Relaxed surfaces of La3Bi2Se (P-3m1)

Miller indices refer to the conventional cell with roughly a = 4.5 Å, c = 11.0 Å. A slab's termination, or an adsorbate's site, needn't be the most stable one. Unless it was free, the lattice is the bulk crystal's, which may come from another functional.

A (10-12) slab (10 Bi, 15 La and 5 Se atoms), relaxed in PBEsol:
30
Lattice="4.5178 0 0 0 13.5197 0 0 0 28.616" pbc="T T F"
Bi 2.259 6.653 7.702
Bi 2.259 11.36 7.85
Se 2.259 2.211 7.994
La 0 4.333 7.979
La 0 9.019 7.959
La 0 0.101 8.254
La 2.259 2.051 11.103
Bi 0 4.395 11.089
La 2.259 6.739 11.061
Bi 0 9.066 11.123
La 2.259 11.388 11.228
Se 0 13.48 11.186
La 0 13.313 14.241
Bi 2.259 2.131 14.329
La 0 4.461 14.308
Bi 2.259 6.792 14.287
Se 2.259 11.221 14.308
La 0 9.129 14.376
Se 0 8.963 17.43
La 2.259 11.054 17.388
Bi 0 4.528 17.527
La 2.259 6.871 17.513
Bi 0 13.377 17.493
La 2.259 2.184 17.555
La 0 8.822 20.362
La 0 4.59 20.637
Se 2.259 6.712 20.622
La 0 13.423 20.657
Bi 2.259 11.083 20.767
Bi 2.259 2.269 20.914

A (10-13) slab (20 Bi, 30 La and 10 Se atoms), relaxed in PBEsol:
60
Lattice="9.0357 0 0 2.2589 16.1035 0 0 0 29.0333" pbc="T T F"
Se 9.036 4.1 7.956
La 2.102 6.054 8.298
La 6.934 6.053 8.297
Bi 4.519 8.196 8.433
Bi 9.035 8.347 8.483
La 2.293 10.535 9.204
La 6.743 10.537 9.206
Bi 4.515 12.814 9.513
Bi 9.039 12.781 9.508
La 2.25 14.895 10.41
La 6.786 14.88 10.429
Se 2.272 0.866 10.573
Se 6.764 0.87 10.569
La 9.037 2.965 10.734
La 4.517 2.848 11.041
Bi 2.283 5.232 11.306
Bi 6.754 5.231 11.306
La 4.518 7.564 11.794
La 9.036 7.592 11.784
Bi 2.265 9.844 12.274
Bi 6.771 9.844 12.273
La 4.519 12.111 12.834
La 9.035 12.114 12.826
Se 2.259 14.164 13.252
Se 6.777 14.161 13.268
La 2.251 0.125 13.588
La 6.784 0.123 13.59
Bi 9.035 2.426 14.004
Bi 4.518 2.407 14.118
La 2.259 4.696 14.517
La 6.777 4.696 14.517
Bi 9.036 6.986 14.915
Bi 4.518 6.966 15.029
La 2.266 9.268 15.445
La 6.77 9.27 15.444
Se 4.518 11.332 15.781
Se 9.035 11.335 15.765
La 2.258 13.384 16.199
La 6.778 13.382 16.208
Bi 4.512 15.652 16.759
Bi 9.041 15.652 16.76
La 4.518 1.8 17.25
La 9.035 1.828 17.24
Bi 2.235 4.161 17.728
Bi 6.8 4.162 17.728
La 9.037 6.544 17.992
La 4.516 6.428 18.299
Se 2.246 8.527 18.461
Se 6.789 8.522 18.464
La 4.527 10.601 18.623
La 9.027 10.616 18.605
Bi 2.261 12.682 19.52
Bi 6.774 12.715 19.525
La 4.484 14.961 19.829
La 9.069 14.959 19.828
Bi 4.519 1.045 20.55
Bi 9.035 1.197 20.6
La 2.416 3.338 20.735
La 6.619 3.34 20.736
Se 4.517 5.292 21.077
